Relaxed surfaces of LiAu3 (Pm-3m)

Miller indices refer to the conventional cell with roughly a = 4.0 Å. A slab's termination, or an adsorbate's site, needn't be the most stable one. Unless it was free, the lattice is the bulk crystal's, which may come from another functional.

A (111) slab (21 Au and 7 Li atoms), relaxed in r2SCAN:
28
Lattice="5.691 0 0 2.8455 4.9285 0 0 0 28.16" pbc="T T F"
Li 5.691 3.286 6.806
Au 1.447 0.835 7.067
Au 4.244 0.835 7.067
Au 2.845 3.258 7.067
Li 2.845 1.643 9.337
Au 5.691 1.647 9.414
Au 4.272 4.105 9.414
Au 7.11 4.105 9.414
Li 0 0 11.724
Au 2.845 0.003 11.749
Au 1.425 2.463 11.749
Au 4.266 2.463 11.749
Au 1.423 0.821 14.08
Au 4.268 0.821 14.08
Au 2.845 3.286 14.08
Li 5.691 3.286 14.08
Li 2.845 1.643 16.436
Au 5.691 1.64 16.411
Au 4.266 4.108 16.411
Au 7.116 4.108 16.411
Au 4.272 2.466 18.746
Au 7.11 2.466 18.746
Au 5.691 4.924 18.746
Li 0 0 18.823
Au 1.398 0.807 21.093
Au 4.293 0.807 21.093
Au 2.845 3.314 21.093
Li 5.691 3.286 21.354

A (100) slab (12 Au and 4 Li atoms), relaxed in r2SCAN with the first 8 atoms held:
16
Lattice="4.0241 0 0 0 4.0241 0 0 0 28.3045" pbc="T T F"
Li 0 0 11.134
Au 2.012 2.012 11.134
Au 2.012 0 13.146
Au 0 2.012 13.146
Li 0 0 15.158
Au 2.012 2.012 15.158
Au 2.012 0 17.17
Au 0 2.012 17.17
Li 0 0 6.918
Au 2.012 2.012 7.1
Au 2.012 0 9.104
Au 0 2.012 9.104
Au 2.012 2.012 19.195
Li 0 0 19.259
Au 2.012 0 21.184
Au 0 2.012 21.184

A (211) slab (42 Au and 14 Li atoms), relaxed in r2SCAN:
56
Lattice="5.691 0 0 0 13.94 0 0 0 25.7199" pbc="T T F"
Li 2.845 11.764 7.074
Au 0 11.851 7.181
Au 1.459 0.154 7.964
Au 4.232 0.154 7.964
Au 1.458 7.076 8.087
Au 4.233 7.076 8.087
Li 0 9.359 8.439
Li 0 2.457 8.488
Au 2.845 9.402 8.547
Au 2.845 2.384 8.691
Au 1.405 4.63 9.466
Au 4.286 4.63 9.466
Au 1.425 11.587 9.561
Au 4.266 11.587 9.561
Li 2.845 0.037 10.335
Au 0 0.005 10.411
Au 0 6.912 10.436
Li 2.845 6.988 10.375
Au 1.413 2.355 11.216
Au 4.278 2.355 11.216
Au 1.421 9.283 11.204
Au 4.27 9.283 11.204
Li 0 4.639 12.01
Au 2.845 4.664 12.001
Li 0 11.615 12.039
Au 2.845 11.626 12.017
Au 1.423 0 12.86
Au 4.268 0 12.86
Au 1.423 6.97 12.86
Au 4.268 6.97 12.86
Au 0 2.314 13.703
Li 2.845 2.325 13.681
Au 0 9.276 13.719
Li 2.845 9.301 13.71
Au 1.425 4.657 14.516
Au 4.266 4.657 14.516
Au 1.432 11.585 14.504
Au 4.259 11.585 14.504
Li 0 6.952 15.345
Au 2.845 7.028 15.284
Au 2.845 13.935 15.309
Li 0 13.903 15.384
Au 1.42 2.353 16.159
Au 4.271 2.353 16.159
Au 1.44 9.31 16.253
Au 4.251 9.31 16.253
Au 0 11.556 17.029
Au 0 4.538 17.173
Li 2.845 11.483 17.232
Li 2.845 4.581 17.28
Au 1.388 6.864 17.633
Au 4.303 6.864 17.633
Au 1.386 13.786 17.756
Au 4.305 13.786 17.756
Au 2.845 2.089 18.539
Li 0 2.176 18.646

A (221) slab (48 Au and 16 Li atoms), relaxed in r2SCAN:
64
Lattice="5.691 0 0 0 17.073 0 0 0 24.951" pbc="T T F"
Li 2.845 15.957 7.104
Au 0 15.89 7.421
Au 1.421 13.602 7.746
Au 4.27 13.602 7.746
Au 1.477 5.136 7.788
Au 4.214 5.136 7.788
Li 0 11.254 8.146
Li 2.845 2.838 8.258
Au 2.845 11.312 8.445
Au 0 2.813 8.486
Au 1.452 0.53 8.99
Au 4.239 0.53 8.99
Au 1.436 9.051 9.048
Au 4.255 9.051 9.048
Au 0 6.708 9.646
Li 2.845 6.7 9.571
Li 0 15.121 9.846
Au 2.845 15.201 9.782
Au 1.412 4.316 10.484
Au 4.279 4.316 10.484
Au 1.425 12.802 10.484
Au 4.266 12.802 10.484
Li 0 1.899 11.093
Au 2.845 1.912 11.077
Li 2.845 10.4 11.077
Au 0 10.439 11.161
Au 1.412 8.045 11.767
Au 4.279 8.045 11.767
Au 1.417 16.634 11.798
Au 4.274 16.634 11.798
Li 0 5.689 12.478
Au 2.845 5.696 12.458
Au 0 14.222 12.493
Li 2.845 14.23 12.473
Au 1.428 3.285 13.153
Au 4.263 3.285 13.153
Au 1.433 11.874 13.184
Au 4.258 11.874 13.184
Au 2.845 9.479 13.79
Au 0 0.933 13.874
Li 2.845 0.946 13.858
Li 0 9.518 13.874
Au 1.421 7.116 14.467
Au 4.27 7.116 14.467
Au 1.434 15.603 14.467
Au 4.257 15.603 14.467
Li 2.845 4.797 15.105
Au 0 4.718 15.169
Au 2.845 13.21 15.305
Li 0 13.219 15.38
Au 1.41 10.868 15.903
Au 4.281 10.868 15.903
Au 1.393 2.316 15.961
Au 4.298 2.316 15.961
Au 2.845 0.032 16.465
Au 0 8.606 16.506
Li 0 0.007 16.693
Li 2.845 8.665 16.805
Au 1.424 6.317 17.205
Au 4.267 6.317 17.205
Au 1.368 14.782 17.163
Au 4.323 14.782 17.163
Au 2.845 4.029 17.53
Li 0 3.962 17.847

A (221) slab (24 Au and 8 Li atoms), relaxed in r2SCAN with the first 12 atoms held:
32
Lattice="5.691 0 0 2.8455 8.5365 0 0 0 24.2803" pbc="T T F"
Au 1.423 4.268 10.463
Au 4.268 4.268 10.463
Au 2.845 1.897 11.134
Li 5.691 1.897 11.134
Au 4.268 8.062 11.805
Au 7.114 8.062 11.805
Au 2.845 5.691 12.476
Li 5.691 5.691 12.476
Au 1.423 3.32 13.146
Au 4.268 3.32 13.146
Li 2.845 0.948 13.817
Au 5.691 0.948 13.817
Li 5.691 7.467 7.113
Au 2.845 7.392 7.413
Au 4.268 5.101 7.724
Au 7.114 5.101 7.724
Li 2.845 2.792 8.235
Au 5.691 2.807 8.43
Au 1.449 0.542 9.021
Au 4.242 0.542 9.021
Li 2.845 6.588 9.828
Au 5.691 6.664 9.77
Au 4.274 7.079 14.464
Au 7.108 7.079 14.464
Au 5.691 4.686 15.261
Li 2.845 4.702 15.367
Au 1.439 2.349 15.878
Au 4.252 2.349 15.878
Au 2.845 0.079 16.462
Li 5.691 0.085 16.743
Au 4.217 6.287 17.14
Au 7.165 6.287 17.14

A (211) slab (21 Au and 7 Li atoms), relaxed in r2SCAN with the first 12 atoms held:
28
Lattice="5.691 0 0 0 6.97 0 0 0 24.8985" pbc="T T F"
Au 0 0 10.396
Li 2.845 0 10.396
Au 1.423 2.323 11.217
Au 4.268 2.323 11.217
Li 0 4.647 12.039
Au 2.845 4.647 12.039
Au 1.423 0 12.86
Au 4.268 0 12.86
Au 0 2.323 13.681
Li 2.845 2.323 13.681
Au 1.423 4.647 14.503
Au 4.268 4.647 14.503
Li 2.845 4.756 7.065
Au 0 4.89 7.144
Au 1.468 0.135 7.974
Au 4.223 0.135 7.974
Li 0 2.434 8.402
Au 2.845 2.4 8.618
Au 1.425 4.619 9.55
Au 4.266 4.619 9.55
Li 0 0.003 15.343
Au 2.845 0.06 15.285
Au 1.444 2.37 16.222
Au 4.247 2.37 16.222
Au 0 4.608 17.046
Li 2.845 4.583 17.229
Au 1.393 6.899 17.635
Au 4.298 6.899 17.635

A (110) slab (30 Au and 10 Li atoms), relaxed in r2SCAN:
40
Lattice="5.691 0 0 0 8.0483 0 0 0 28.4475" pbc="T T F"
Li 2.845 0 7.14
Au 0 0 7.446
Au 1.423 2.075 8.452
Au 4.268 2.075 8.452
Au 1.423 5.973 8.452
Au 4.268 5.973 8.452
Li 0 4.024 9.809
Au 2.845 4.024 9.863
Li 0 0 9.969
Au 2.845 0 9.972
Au 1.425 2.037 11.359
Au 4.266 2.037 11.359
Au 1.425 6.011 11.359
Au 4.266 6.011 11.359
Au 0 0 12.777
Li 2.845 0 12.772
Au 0 4.024 12.794
Li 2.845 4.024 12.771
Au 1.423 2.012 14.224
Au 4.268 2.012 14.224
Au 1.423 6.036 14.224
Au 4.268 6.036 14.224
Li 0 0 15.677
Au 2.845 0 15.653
Li 0 4.024 15.675
Au 2.845 4.024 15.67
Au 1.42 1.987 17.088
Au 4.271 1.987 17.088
Au 1.42 6.061 17.088
Au 4.271 6.061 17.088
Au 0 4.024 18.476
Li 2.845 4.024 18.478
Au 0 0 18.585
Li 2.845 0 18.639
Au 1.422 1.949 19.995
Au 4.269 1.949 19.995
Au 1.422 6.099 19.995
Au 4.269 6.099 19.995
Au 2.845 4.024 21.001
Li 0 4.024 21.307
